Relaxed surfaces of NaN11Ti4Sc2Nb4 (P-3m1)

Miller indices refer to the conventional cell with roughly a = 3.0 Å, c = 29.3 Å. A slab's termination, or an adsorbate's site, needn't be the most stable one. Unless it was free, the lattice is the bulk crystal's, which may come from another functional.

A (0001) slab (22 N, 2 Na, 8 Nb, 4 Sc and 8 Ti atoms), relaxed in RPBE:
44
Lattice="3.0506 0 0 0 5.2838 0 0 0 44.5113" pbc="T T F"
Na 0 0.015 7.621
N 0 1.745 9.298
N 1.525 4.412 9.258
Ti 1.525 0.891 10.213
Ti 0 3.499 10.154
N 0 0 11.582
N 1.525 2.641 11.563
Sc 1.525 4.402 12.845
Sc 0 1.761 12.858
N 1.525 0.88 14.231
N 0 3.522 14.231
Nb 1.525 2.642 15.55
Nb 0 5.283 15.548
N 1.525 0.88 17.001
N 0 3.522 17.001
Nb 0 0 18.428
Nb 1.525 2.642 18.429
N 1.525 0.881 19.774
N 0 3.523 19.774
Ti 0 1.761 21.069
Ti 1.525 4.403 21.069
N 0 0 22.256
N 1.525 2.642 22.256
Ti 1.525 0.881 23.442
Ti 0 3.522 23.442
N 0 1.761 24.737
N 1.525 4.403 24.737
Nb 0 0 26.082
Nb 1.525 2.642 26.083
N 0 1.761 27.51
N 1.525 4.404 27.51
Nb 0 0 28.962
Nb 1.525 2.643 28.963
N 0 1.762 30.28
N 1.525 4.404 30.28
Sc 1.525 0.881 31.653
Sc 0 3.524 31.666
N 0 0.001 32.948
N 1.525 2.642 32.929
Ti 0 1.751 34.299
Ti 1.525 4.427 34.357
N 1.525 0.897 35.213
N 0 3.513 35.253
Na 1.525 2.627 36.89

A (0001) slab with O added as an adsorbate (44 N, 4 Na, 16 Nb, 1 O, 8 Sc and 16 Ti atoms), relaxed in RPBE with the first 46 atoms held:
89
Lattice="3.0506 5.2838 0 -3.0506 5.2838 0 0 0 44.5113" pbc="T T F"
Na 0 0.015 6.371
Na 0 5.299 6.371
N 0 1.745 8.048
N -1.525 4.412 8.008
N 1.525 4.412 8.008
N 0 7.028 8.048
Ti 0 3.499 8.904
Ti 0 8.782 8.904
Ti -1.525 6.174 8.963
Ti 1.525 6.174 8.963
N 0 0 10.332
N 0 5.283 10.332
N -1.525 7.924 10.313
N 1.525 7.924 10.313
Sc 0 1.761 11.608
Sc -1.525 4.402 11.595
Sc 1.525 4.402 11.595
Sc 0 7.045 11.608
N 0 3.522 12.981
N -1.525 6.164 12.981
N 1.525 6.164 12.981
N 0 8.806 12.981
Nb 0 -0.001 14.298
Nb -1.525 2.642 14.3
Nb 1.525 2.642 14.3
Nb 0 5.283 14.298
N 0 3.522 15.751
N -1.525 6.164 15.751
N 1.525 6.164 15.751
N 0 8.806 15.751
Nb 0 0 17.178
Nb -1.525 2.642 17.179
Nb 1.525 2.642 17.179
Nb 0 5.284 17.178
N 0 3.523 18.524
N -1.525 6.164 18.524
N 1.525 6.164 18.524
N 0 8.806 18.524
Ti 0 1.761 19.819
Ti -1.525 4.403 19.819
Ti 1.525 4.403 19.819
Ti 0 7.045 19.819
N 0 0 21.006
N -1.525 2.642 21.006
N 1.525 2.642 21.006
N 0 5.284 21.006
Ti 0 3.523 22.198
Ti -1.525 6.165 22.198
Ti 1.525 6.165 22.198
Ti 0 8.807 22.198
N 0 1.762 23.482
N -1.525 4.404 23.482
N 1.525 4.404 23.484
N 0 7.046 23.482
Nb 0.001 0.001 24.832
Nb -1.525 2.643 24.831
Nb 1.526 2.642 24.832
Nb 0 5.285 24.832
N 0.002 1.762 26.236
N -1.525 4.406 26.237
N 1.526 4.404 26.244
N -0.001 7.045 26.237
Nb 0 0.001 27.709
Nb -1.525 2.644 27.716
Nb 1.526 2.644 27.709
Nb 0.001 5.285 27.709
N -0.014 1.772 28.978
N -1.526 4.39 28.979
N 1.526 4.406 29.01
N 0.013 7.056 28.979
Sc -1.526 6.17 30.423
Sc 0.025 3.534 30.541
Sc 1.527 6.14 30.541
Sc -0.023 8.823 30.547
N -3 5.333 31.617
N -1.534 7.866 31.608
N -1.511 2.633 31.719
N -0.063 5.323 31.652
Ti -0.049 1.782 33.149
Ti -1.52 4.463 33.085
Ti -0.035 7.042 33.1
N -0.01 8.829 33.86
N -1.552 6.184 33.98
N -0.118 3.492 34.138
N 1.49 6.331 34.183
Ti 1.521 4.424 34.649
Na 1.057 8.329 35.829
Na 0.98 1.819 36.067
O 1.853 3.987 36.37

A (0001) slab with O added as an adsorbate (44 N, 4 Na, 16 Nb, 1 O, 8 Sc and 16 Ti atoms), relaxed in RPBE with the first 46 atoms held:
89
Lattice="3.0506 5.2838 0 -3.0506 5.2838 0 0 0 44.5113" pbc="T T F"
Na 0 0.015 6.371
Na 0 5.299 6.371
N 0 1.745 8.048
N -1.525 4.412 8.008
N 1.525 4.412 8.008
N 0 7.028 8.048
Ti 0 3.499 8.904
Ti 0 8.782 8.904
Ti -1.525 6.174 8.963
Ti 1.525 6.174 8.963
N 0 0 10.332
N 0 5.283 10.332
N -1.525 7.924 10.313
N 1.525 7.924 10.313
Sc 0 1.761 11.608
Sc -1.525 4.402 11.595
Sc 1.525 4.402 11.595
Sc 0 7.045 11.608
N 0 3.522 12.981
N -1.525 6.164 12.981
N 1.525 6.164 12.981
N 0 8.806 12.981
Nb 0 -0.001 14.298
Nb -1.525 2.642 14.3
Nb 1.525 2.642 14.3
Nb 0 5.283 14.298
N 0 3.522 15.751
N -1.525 6.164 15.751
N 1.525 6.164 15.751
N 0 8.806 15.751
Nb 0 0 17.178
Nb -1.525 2.642 17.179
Nb 1.525 2.642 17.179
Nb 0 5.284 17.178
N 0 3.523 18.524
N -1.525 6.164 18.524
N 1.525 6.164 18.524
N 0 8.806 18.524
Ti 0 1.761 19.819
Ti -1.525 4.403 19.819
Ti 1.525 4.403 19.819
Ti 0 7.045 19.819
N 0 0 21.006
N -1.525 2.642 21.006
N 1.525 2.642 21.006
N 0 5.284 21.006
Ti 0 3.523 22.199
Ti -1.525 6.165 22.199
Ti 1.525 6.165 22.199
Ti 0 8.807 22.199
N 0 1.764 23.483
N -1.525 4.406 23.483
N 1.525 4.406 23.486
N 0 7.048 23.483
Nb 0.001 0.005 24.833
Nb -1.525 2.646 24.832
Nb 1.525 2.645 24.833
Nb -0.001 5.289 24.833
N 0.002 1.766 26.239
N -1.525 4.411 26.239
N 1.525 4.409 26.245
N -0.002 7.05 26.239
Nb -0.002 0.007 27.711
Nb -1.525 2.65 27.718
Nb 1.525 2.651 27.71
Nb 0.002 5.291 27.711
N -0.014 1.779 28.98
N -1.525 4.399 28.98
N 1.525 4.414 29.012
N 0.014 7.063 28.98
Sc -1.525 6.183 30.427
Sc 0.023 3.547 30.543
Sc -0.023 8.831 30.543
Sc 1.525 6.147 30.553
N -2.989 5.334 31.634
N -0.062 5.334 31.634
N -1.525 7.884 31.615
N -1.525 2.645 31.72
Ti -0.005 1.811 33.133
Ti -1.525 4.495 33.077
Ti 0.005 7.094 33.133
N -0.054 3.54 34.013
N -1.525 6.202 33.979
N 0.054 8.824 34.013
N 1.525 6.359 34.172
Ti 1.525 4.461 34.669
Na -1.525 3.029 35.777
Na -1.525 7.089 36.117
O 1.525 4.082 36.424

A (0001) slab (44 N, 4 Na, 16 Nb, 8 Sc and 16 Ti atoms), relaxed in RPBE with the first 46 atoms held:
88
Lattice="3.0506 5.2838 0 -3.0506 5.2838 0 0 0 44.5113" pbc="T T F"
Na 0 0.015 6.371
Na 0 5.299 6.371
N 0 1.745 8.048
N -1.525 4.412 8.008
N 1.525 4.412 8.008
N 0 7.028 8.048
Ti 0 3.499 8.904
Ti 0 8.782 8.904
Ti -1.525 6.174 8.963
Ti 1.525 6.174 8.963
N 0 0 10.332
N 0 5.283 10.332
N -1.525 7.924 10.313
N 1.525 7.924 10.313
Sc 0 1.761 11.608
Sc -1.525 4.402 11.595
Sc 1.525 4.402 11.595
Sc 0 7.045 11.608
N 0 3.522 12.981
N -1.525 6.164 12.981
N 1.525 6.164 12.981
N 0 8.806 12.981
Nb 0 -0.001 14.298
Nb -1.525 2.642 14.3
Nb 1.525 2.642 14.3
Nb 0 5.283 14.298
N 0 3.522 15.751
N -1.525 6.164 15.751
N 1.525 6.164 15.751
N 0 8.806 15.751
Nb 0 0 17.178
Nb -1.525 2.642 17.179
Nb 1.525 2.642 17.179
Nb 0 5.284 17.178
N 0 3.523 18.524
N -1.525 6.164 18.524
N 1.525 6.164 18.524
N 0 8.806 18.524
Ti 0 1.761 19.819
Ti -1.525 4.403 19.819
Ti 1.525 4.403 19.819
Ti 0 7.045 19.819
N 0 0 21.006
N -1.525 2.642 21.006
N 1.525 2.642 21.006
N 0 5.284 21.006
Ti -0.001 3.522 22.192
Ti -1.526 6.164 22.193
Ti 1.525 6.164 22.193
Ti -0.001 8.806 22.192
N -0.001 1.76 23.486
N -1.526 4.402 23.486
N 1.524 4.402 23.486
N -0.001 7.044 23.486
Nb 1.524 2.64 24.832
Nb -0.002 5.282 24.832
Nb 3.049 5.282 24.832
Nb 1.524 7.924 24.832
N -0.002 1.758 26.259
N -1.527 4.401 26.259
N 1.523 4.401 26.259
N -0.002 7.042 26.259
Nb 1.523 2.639 27.712
Nb -0.003 5.28 27.711
Nb 3.048 5.28 27.711
Nb 1.523 7.923 27.712
N -0.003 1.758 29.029
N -1.528 4.4 29.029
N 1.522 4.399 29.029
N -0.003 7.041 29.029
Sc -0.003 3.519 30.417
Sc -1.529 6.16 30.404
Sc 1.522 6.16 30.404
Sc -0.003 8.803 30.417
N 1.522 2.637 31.679
N -0.003 5.28 31.698
N 3.047 5.28 31.698
N 1.522 7.921 31.679
Ti -0.004 1.745 33.048
Ti -0.004 7.029 33.048
Ti -1.529 4.421 33.107
Ti 1.521 4.421 33.107
N -0.004 3.507 34.002
N -1.529 6.175 33.962
N 1.521 6.175 33.962
N -0.004 8.791 34.002
Na -1.53 7.902 35.641
Na 1.521 7.907 35.641
